Relaxed structures: Cmce Bi2TeO6(110) on P-4m2 Si3Ge(210) [diamond structure (310)]

1 cell of Bi2TeO6(110) on 1 of Si3Ge(210), with [001] along [001]; the film is strained by +2.3% and −0.2% in the plane and −1.2% along its normal. The learned potential PET-MAD placed the film on the substrate, for up to three pairs of terminations. DFT then relaxed up to 6 Å on each side of the interface, with the rest of the substrate held and the rest of the film rigid, and the same atoms of each slab alone.

The interface (16 Bi, 13 Ge, 6 H, 48 O, 39 Si and 8 Te atoms), relaxed in r2SCAN+rVV10:
130
Lattice="5.496 0 0 0 8.6493 0 0 0 57.6" pbc="T T F"
H 2.479 3.709 6.593
H 4.026 5.462 7.025
H 0.542 6.645 7.479
H 1.049 2.549 7.563
H 4.925 0.759 7.674
Si 2.993 4.6 7.662
H 3.539 8.232 8.364
Ge 0.106 1.829 8.517
Si 1.391 6.06 8.558
Si 4.093 3.449 9.391
Si 2.689 7.753 9.486
Si 1.395 0.883 10.278
Ge 0 5.164 10.271
Si 2.749 2.6 11.13
Si 4.098 6.901 11.153
Ge 5.485 0.002 11.999
Si 1.411 4.33 12.004
Si 4.085 1.734 12.865
Si 2.752 6.053 12.878
Ge 0 3.46 13.733
Si 1.401 7.784 13.733
Si 2.748 0.865 14.598
Si 4.095 5.19 14.598
Si 1.401 2.595 15.463
Ge 0 6.919 15.463
Si 4.095 0 16.328
Si 2.748 4.325 16.328
Ge 0 1.73 17.192
Si 1.401 6.054 17.192
Si 4.095 3.46 18.057
Si 2.748 7.784 18.057
Si 1.401 0.865 18.922
Ge 0 5.19 18.922
Si 2.748 2.595 19.787
Si 4.095 6.919 19.787
Ge 0 0 20.652
Si 1.401 4.325 20.652
Si 4.095 1.73 21.517
Si 2.748 6.054 21.517
Ge 0 3.46 22.382
Si 1.401 7.784 22.382
Si 2.748 0.865 23.247
Si 4.095 5.19 23.247
Si 1.401 2.595 24.112
Ge 0 6.919 24.112
Si 4.136 0.02 24.928
Si 2.729 4.33 24.988
Ge 5.474 1.763 25.863
Si 1.398 6.066 25.876
Si 2.821 7.82 26.634
Si 4.023 3.466 26.763
Si 1.484 0.896 27.504
Ge 5.443 5.165 27.601
Si 4.096 6.967 28.406
Si 2.682 2.622 28.571
Ge 0.509 8.193 29.161
Si 1.297 4.375 29.42
O 3.64 2.045 29.784
Bi 2.326 6.62 30.401
O 0.33 0.715 30.564
Si 4.419 1.356 31.034
Te 4.871 4.638 31.415
O 5.282 6.532 31.426
O 3.478 0.256 31.748
O 4.861 2.471 32.135
O 2.39 3.996 32.819
Bi 1.572 1.725 32.9
O 5.292 4.756 33.328
Bi 4.215 7.525 33.335
O 1.913 6.596 33.892
O 0.129 0.45 34.112
O 2.86 0.502 34.316
Te 1.521 4.791 34.271
O 1.177 2.947 34.844
Bi 4.343 2.058 35.265
O 3.125 4.654 35.45
O 0.425 5.482 35.744
Bi 1.628 8.167 35.857
O 3.901 7.27 36.252
O 0.126 1.169 36.809
O 2.884 1.18 36.81
Te 4.255 5.496 36.811
O 4.617 3.726 37.37
Bi 1.446 2.791 37.677
O 2.7 5.453 38.016
O 5.442 6.378 38.127
Bi 4.186 0.391 38.47
O 1.857 8.105 38.773
O 0.141 1.999 39.33
O 2.869 2.009 39.334
Te 1.508 6.328 39.329
O 1.142 4.558 39.886
Bi 4.317 3.619 40.197
O 3.057 6.278 40.543
O 0.315 7.2 40.639
Bi 1.569 1.212 40.99
O 3.901 0.275 41.291
O 0.126 2.823 41.848
O 2.884 2.834 41.849
Te 4.255 7.15 41.85
O 4.617 5.38 42.41
Bi 1.446 4.445 42.716
O 2.7 7.107 43.056
O 5.442 8.032 43.166
Bi 4.186 2.045 43.509
O 1.857 1.11 43.812
O 0.141 3.653 44.369
O 2.869 3.663 44.373
Te 1.508 7.982 44.368
O 1.142 6.212 44.925
Bi 4.332 5.215 45.237
O 3.142 7.926 45.563
O 0.419 0.112 45.868
Bi 1.574 2.851 46.084
O 3.881 1.88 46.238
Te 4.237 0.176 46.885
O 2.895 4.449 46.903
O 0.08 4.413 46.954
O 4.595 7.114 47.652
Bi 1.457 6.036 47.907
O 2.725 0.048 48.162
O 5.176 1.054 48.424
O 1.831 2.598 48.465
Bi 4.141 3.764 48.616
Te 1.433 0.957 49.308
O 2.94 5.408 49.403
O 0.068 5.332 49.477
O 1.024 7.778 49.718
Bi 4.351 6.986 49.891
O 1.752 1.485 50.997

The strained slab of Cmce Bi2TeO6(110) alone (16 Bi, 48 O and 8 Te atoms), relaxed in r2SCAN+rVV10:
72
Lattice="5.496 0 0 0 8.6493 0 0 0 34.56" pbc="T T F"
O 4.742 3.485 6.929
Bi 1.643 6.524 7.985
O 3.812 5.745 8.186
O 2.845 8.185 8.392
O 0.231 8.093 8.484
Te 4.234 3.93 8.585
Bi 1.427 1.104 9.256
O 4.563 2.267 9.386
O 2.455 3.848 9.433
O 5.489 4.803 9.766
Bi 4.235 7.473 9.961
O 1.861 6.403 10.231
O 2.848 0.461 10.917
O 0.17 0.426 10.964
Te 1.529 4.694 10.991
O 1.202 2.987 11.622
Bi 4.347 2.02 11.779
O 3.213 4.772 11.989
O 0.45 5.571 12.335
Bi 1.602 8.306 12.624
O 3.938 7.31 12.932
O 0.163 1.209 13.489
O 2.921 1.22 13.49
Te 4.293 5.536 13.491
O 4.654 3.765 14.05
Bi 1.483 2.83 14.357
O 2.737 5.493 14.696
O 5.479 6.418 14.807
Bi 4.223 0.431 15.15
O 1.894 8.145 15.453
O 0.178 2.038 16.01
O 2.906 2.049 16.014
Te 1.546 6.368 16.009
O 1.179 4.597 16.566
Bi 4.354 3.659 16.877
O 3.094 6.318 17.223
O 0.352 7.24 17.319
Bi 1.606 1.251 17.67
O 3.938 0.314 17.971
O 0.163 2.863 18.528
O 2.921 2.874 18.529
Te 4.293 7.19 18.53
O 4.654 5.419 19.09
Bi 1.483 4.484 19.396
O 2.737 7.146 19.735
O 5.479 8.072 19.846
Bi 4.223 2.085 20.189
O 1.894 1.149 20.492
O 0.178 3.692 21.049
Te 1.546 8.022 21.048
O 2.906 3.702 21.053
O 1.179 6.251 21.605
Bi 4.37 5.254 21.917
O 3.179 7.966 22.243
O 0.456 0.152 22.548
Bi 1.611 2.891 22.764
O 3.918 1.92 22.918
Te 4.274 0.216 23.565
O 0.117 4.453 23.634
O 2.933 4.488 23.583
O 4.632 7.153 24.331
Bi 1.494 6.076 24.587
O 2.762 0.087 24.842
O 5.213 1.093 25.104
O 1.868 2.637 25.145
Bi 4.178 3.804 25.296
Te 1.47 0.997 25.988
O 2.977 5.448 26.083
O 0.105 5.371 26.157
O 1.061 7.817 26.398
Bi 4.388 7.026 26.571
O 1.789 1.525 27.677

The interface (16 Bi, 13 Ge, 6 H, 48 O, 39 Si and 8 Te atoms), relaxed in r2SCAN+rVV10:
130
Lattice="5.496 0 0 0 8.6493 0 0 0 60.48" pbc="T T F"
H 2.479 3.709 7.624
H 4.026 5.462 8.056
H 0.542 6.645 8.51
H 1.049 2.549 8.594
H 4.925 0.759 8.705
Si 2.993 4.6 8.693
H 3.539 8.232 9.395
Ge 0.106 1.829 9.548
Si 1.391 6.06 9.589
Si 4.093 3.449 10.422
Si 2.689 7.753 10.517
Si 1.395 0.883 11.309
Ge 0 5.164 11.302
Si 2.749 2.6 12.161
Si 4.098 6.901 12.184
Ge 5.485 0.002 13.03
Si 1.411 4.33 13.035
Si 4.085 1.734 13.896
Si 2.752 6.053 13.909
Ge 0 3.46 14.764
Si 1.401 7.784 14.764
Si 2.748 0.865 15.629
Si 4.095 5.19 15.629
Si 1.401 2.595 16.494
Ge 0 6.919 16.494
Si 4.095 0 17.359
Si 2.748 4.325 17.359
Ge 0 1.73 18.224
Si 1.401 6.054 18.224
Si 4.095 3.46 19.088
Si 2.748 7.784 19.088
Si 1.401 0.865 19.953
Ge 0 5.19 19.953
Si 2.748 2.595 20.818
Si 4.095 6.919 20.818
Ge 0 0 21.683
Si 1.401 4.325 21.683
Si 4.095 1.73 22.548
Si 2.748 6.054 22.548
Ge 0 3.46 23.413
Si 1.401 7.784 23.413
Si 2.748 0.865 24.278
Si 4.095 5.19 24.278
Si 1.401 2.595 25.143
Ge 0 6.919 25.143
Si 2.785 4.316 26.043
Si 4.062 8.647 26.044
Si 1.373 6.028 26.85
Ge 0.034 1.704 26.86
Si 4.187 3.424 27.776
Si 2.65 7.756 27.757
Si 1.262 0.856 28.728
Ge 0.163 5.168 28.722
Si 2.979 2.364 29.519
Si 3.885 6.697 29.464
Ge 4.736 0.374 30.21
Si 2.243 4.809 30.166
O 2.016 4.964 31.765
O 5.063 2.799 32.243
Si 4.794 1.203 32.453
Bi 1.835 3.09 32.987
O 3.35 0.907 33.204
Te 4.64 5.251 33.172
O 0.429 0.781 33.584
O 3.537 4.084 34.146
O 0.684 4.696 34.103
O 4.304 6.721 34.319
Bi 2.348 8.044 34.411
Bi 5.164 1.765 35.526
O 1.742 2.459 35.481
O 3.529 0.052 36.087
O 0.788 0.034 36.172
Te 2.165 4.453 36.213
Bi 4.76 7.055 37.045
O 2.525 6.186 37.057
O 0.472 4.331 37.241
O 3.356 3.51 37.448
Bi 2.099 0.819 37.817
O 5.261 1.824 38.139
Te 4.907 3.597 38.697
O 0.782 7.914 38.697
O 3.541 7.925 38.695
O 4.545 5.368 39.257
Bi 2.22 6.303 39.563
O 0.966 3.641 39.903
O 3.72 2.716 40.014
Bi 4.976 0.053 40.356
O 1.809 0.989 40.66
Te 2.158 2.765 41.215
O 0.797 7.085 41.22
O 3.525 7.095 41.216
O 2.524 4.536 41.772
Bi 4.845 5.475 42.083
O 0.609 2.816 42.43
O 3.351 1.893 42.526
Bi 2.097 7.882 42.877
O 5.261 0.17 43.178
Te 4.907 1.943 43.737
O 0.782 6.26 43.736
O 3.541 6.271 43.735
O 4.545 3.714 44.296
Bi 2.22 4.649 44.603
O 0.966 1.987 44.942
O 3.72 1.062 45.053
Bi 4.976 7.049 45.396
O 1.809 7.984 45.699
Te 2.158 1.111 46.255
O 0.797 5.431 46.26
O 3.525 5.441 46.256
O 2.524 2.882 46.812
Bi 4.842 3.874 47.124
O 0.487 1.159 47.4
O 3.239 0.33 47.758
Bi 2.105 6.242 47.969
O 5.268 7.205 48.126
Te 4.921 0.268 48.764
O 0.794 4.645 48.797
O 3.604 4.679 48.836
O 4.59 1.983 49.538
Bi 2.228 3.071 49.796
O 1.022 0.395 49.929
O 4.004 8.072 50.335
O 1.933 6.469 50.38
Bi 5.039 5.332 50.507
Te 2.192 8.157 51.182
O 0.743 3.685 51.29
O 3.625 3.764 51.37
O 2.663 1.306 51.634
Bi 4.83 2.095 51.774
O 1.42 7.758 52.774

The strained slab of Cmce Bi2TeO6(110) alone (16 Bi, 48 O and 8 Te atoms), relaxed in r2SCAN+rVV10:
72
Lattice="5.496 0 0 0 8.6493 0 0 0 33.6" pbc="T T F"
Bi 2.186 2.757 6.936
O 3.261 4.885 6.877
O 0.066 3.615 7.257
O 5.111 7.008 7.39
O 0.877 1.066 7.589
O 3.514 1.155 7.609
Te 4.851 5.25 7.768
Bi 2.166 8.14 8.288
O 1.068 5.531 8.937
Bi 4.959 1.656 9.135
O 2.174 2.996 9.18
O 3.981 5.107 9.447
O 0.881 0.041 10.042
O 3.614 0.033 10.034
Te 2.188 4.584 10.211
Bi 4.819 7.092 11.044
O 2.433 6.21 11.088
O 0.548 4.245 11.212
O 3.266 3.566 11.511
Bi 2.086 0.817 11.776
O 5.265 1.814 12.117
Te 4.911 3.587 12.676
O 0.786 7.904 12.675
O 3.545 7.915 12.674
O 4.549 5.358 13.236
Bi 2.224 6.293 13.542
O 0.97 3.631 13.882
O 3.724 2.706 13.992
Bi 4.979 0.043 14.335
O 1.813 0.979 14.638
Te 2.162 2.756 15.194
O 0.801 7.075 15.199
O 3.529 7.085 15.195
O 2.528 4.526 15.751
Bi 4.849 5.465 16.062
O 0.613 2.806 16.409
O 3.355 1.883 16.505
Bi 2.101 7.872 16.856
O 5.265 0.16 17.157
Te 4.911 1.933 17.715
O 0.786 6.25 17.715
O 3.545 6.261 17.713
O 4.549 3.704 18.275
Bi 2.224 4.639 18.581
O 0.97 1.977 18.921
O 3.724 1.052 19.032
Bi 4.979 7.039 19.374
O 1.813 7.974 19.678
Te 2.162 1.101 20.233
O 0.801 5.421 20.238
O 3.529 5.431 20.234
O 2.528 2.872 20.79
Bi 4.846 3.864 21.103
O 0.491 1.149 21.379
O 3.243 0.32 21.737
Bi 2.109 6.232 21.948
O 5.272 7.195 22.105
Te 4.925 0.258 22.742
O 0.798 4.635 22.775
O 3.608 4.669 22.814
O 4.595 1.973 23.517
Bi 2.232 3.061 23.774
O 1.026 0.385 23.908
O 4.008 8.062 24.314
O 1.937 6.459 24.358
Bi 5.043 5.322 24.486
Te 2.196 8.147 25.161
O 0.747 3.675 25.269
O 3.629 3.754 25.348
O 2.667 1.296 25.613
Bi 4.834 2.085 25.752
O 1.424 7.748 26.753

The interface (16 Bi, 13 Ge, 6 H, 48 O, 39 Si and 8 Te atoms), relaxed in r2SCAN+rVV10:
130
Lattice="5.496 0 0 0 8.6493 0 0 0 60.48" pbc="T T F"
H 2.479 3.709 7.719
H 4.026 5.462 8.151
H 0.542 6.645 8.606
H 1.049 2.549 8.689
H 4.925 0.759 8.8
Si 2.993 4.6 8.789
H 3.539 8.232 9.49
Ge 0.106 1.829 9.643
Si 1.391 6.06 9.685
Si 4.093 3.449 10.517
Si 2.689 7.753 10.612
Si 1.395 0.883 11.405
Ge 0 5.164 11.397
Si 2.749 2.6 12.257
Si 4.098 6.901 12.279
Ge 5.485 0.002 13.126
Si 1.411 4.33 13.131
Si 4.085 1.734 13.992
Si 2.752 6.053 14.005
Ge 0 3.46 14.859
Si 1.401 7.784 14.859
Si 2.748 0.865 15.724
Si 4.095 5.19 15.724
Si 1.401 2.595 16.589
Ge 0 6.919 16.589
Si 4.095 0 17.454
Si 2.748 4.325 17.454
Ge 0 1.73 18.319
Si 1.401 6.054 18.319
Si 4.095 3.46 19.184
Si 2.748 7.784 19.184
Si 1.401 0.865 20.049
Ge 0 5.19 20.049
Si 2.748 2.595 20.914
Si 4.095 6.919 20.914
Ge 0 0 21.779
Si 1.401 4.325 21.779
Si 4.095 1.73 22.644
Si 2.748 6.054 22.644
Ge 0 3.46 23.509
Si 1.401 7.784 23.509
Si 2.748 0.865 24.373
Si 4.095 5.19 24.373
Si 1.401 2.595 25.238
Ge 0 6.919 25.238
Si 4.112 -0.001 26.096
Si 2.718 4.34 26.087
Ge -0.001 1.734 26.988
Si 1.381 6.061 27.005
Si 4.056 3.476 27.801
Si 2.803 7.756 27.825
Si 1.464 0.828 28.678
Ge 5.426 5.184 28.727
Si 2.784 2.594 29.563
Si 3.989 6.892 29.672
Ge 0.059 8.559 30.356
Si 1.106 4.058 30.498
Si 4.412 1.859 31.152
O 0.022 3.094 31.304
Bi 1.769 6.538 31.726
O 3.664 1.414 32.482
O 0.419 6.265 33.41
O 3.071 6.364 33.362
Te 2.007 2.134 33.636
O 1.399 0.409 33.702
Bi 4.657 7.827 34.262
O 0.559 2.835 34.86
O 3.326 1.862 34.989
Bi 1.858 5.631 35.117
O 4.129 4.58 35.592
O 0.474 7.198 35.975
O 3.235 7.167 35.963
Te 4.603 2.872 36.139
O 5.008 1.168 36.812
Bi 1.721 0.189 37.019
O 3 2.802 37.319
O 0.271 3.749 37.439
Bi 4.444 6.34 37.67
O 2.197 5.43 38.05
Te 1.843 3.656 38.609
O 0.476 7.979 38.607
O 3.214 7.989 38.608
O 1.481 1.886 39.169
Bi 4.652 0.951 39.475
O 3.398 3.613 39.815
O 0.656 4.538 39.925
Bi 1.911 7.2 40.268
O 4.241 6.265 40.571
O 0.461 0.159 41.128
O 3.229 0.169 41.132
Te 4.59 4.488 41.127
O 4.956 2.717 41.684
Bi 1.781 1.779 41.995
O 3.041 4.438 42.341
O 0.287 5.36 42.438
Bi 4.529 8.021 42.789
O 2.197 7.084 43.089
O 0.476 0.983 43.646
O 3.214 0.994 43.648
Te 1.843 5.31 43.648
O 1.481 3.54 44.208
Bi 4.652 2.605 44.514
O 3.398 5.267 44.854
O 0.656 6.192 44.965
Bi 1.911 0.205 45.307
O 4.241 7.919 45.61
O 0.461 1.813 46.167
O 3.229 1.823 46.171
Te 4.59 6.142 46.166
O 4.956 4.371 46.723
Bi 1.635 3.524 47.165
O 2.961 6.073 47.291
O 0.248 6.992 47.52
Bi 4.476 1.008 47.728
O 2.209 8.609 48.202
O 0.363 2.622 48.744
Te 1.853 6.826 48.694
O 3.147 2.554 48.796
O 1.398 5.091 49.187
O 3.464 6.727 49.889
Bi 4.438 4.015 50.034
O 0.662 7.691 50.098
Bi 1.734 1.644 50.264
O 3.598 0.352 51.196
Te 4.704 7.424 51.29
O 0.152 2.783 51.459
O 3.031 2.978 51.457
O 4.742 5.754 52.001
O 0.077 8.46 52.634
Bi 4.341 1.791 52.712

The strained slab of Cmce Bi2TeO6(110) alone (16 Bi, 48 O and 8 Te atoms), relaxed in r2SCAN+rVV10:
72
Lattice="5.496 0 0 0 8.6493 0 0 0 34.56" pbc="T T F"
Bi 1.562 8.01 6.961
O 2.865 1.245 7.186
O 1.945 3.978 7.674
O 0.251 6.828 8.224
O 0.682 0.877 8.32
O 2.846 7.036 8.253
Te 1.92 2.334 8.421
Bi 4.453 8.158 9.43
O 3.37 2.092 9.629
Bi 1.649 5.774 9.64
O 0.729 2.987 9.859
O 4.175 4.666 10.504
O 3.103 7.132 10.946
O 0.393 7.217 10.889
Te 4.586 2.933 11.01
O 4.922 1.158 11.499
Bi 1.716 0.099 11.974
O 2.972 2.796 12.171
O 0.184 3.662 12.427
Bi 4.366 6.232 12.513
O 2.182 5.397 12.962
Te 1.827 3.623 13.521
O 0.461 7.946 13.519
O 3.198 7.957 13.521
O 1.466 1.853 14.081
Bi 4.637 0.918 14.387
O 3.383 3.58 14.727
O 0.641 4.505 14.838
Bi 1.896 7.167 15.18
O 4.226 6.232 15.483
O 0.446 0.126 16.04
O 3.214 0.136 16.044
Te 4.574 4.455 16.039
O 4.941 2.684 16.596
Bi 1.766 1.746 16.907
O 3.026 4.405 17.254
O 0.271 5.327 17.35
Bi 4.514 7.988 17.701
O 2.182 7.051 18.002
O 0.461 0.95 18.558
O 3.198 0.961 18.56
Te 1.827 5.277 18.561
O 1.466 3.507 19.12
Bi 4.637 2.572 19.427
O 3.383 5.234 19.766
O 0.641 6.159 19.877
Bi 1.896 0.172 20.22
O 4.226 7.886 20.523
O 0.446 1.78 21.08
O 3.214 1.79 21.084
Te 4.574 6.109 21.079
O 4.941 4.338 21.636
Bi 1.619 3.491 22.077
O 2.946 6.04 22.204
O 0.233 6.96 22.433
Bi 4.461 0.975 22.64
O 2.193 8.576 23.115
Te 1.837 6.793 23.607
O 3.132 2.521 23.708
O 0.348 2.589 23.656
O 1.382 5.058 24.099
O 3.449 6.694 24.801
Bi 4.422 3.982 24.947
O 0.647 7.658 25.011
Bi 1.719 1.611 25.176
O 3.583 0.319 26.108
Te 4.689 7.391 26.202
O 0.137 2.75 26.372
O 3.016 2.945 26.369
O 4.727 5.721 26.913
O 0.062 8.427 27.546
Bi 4.326 1.758 27.624
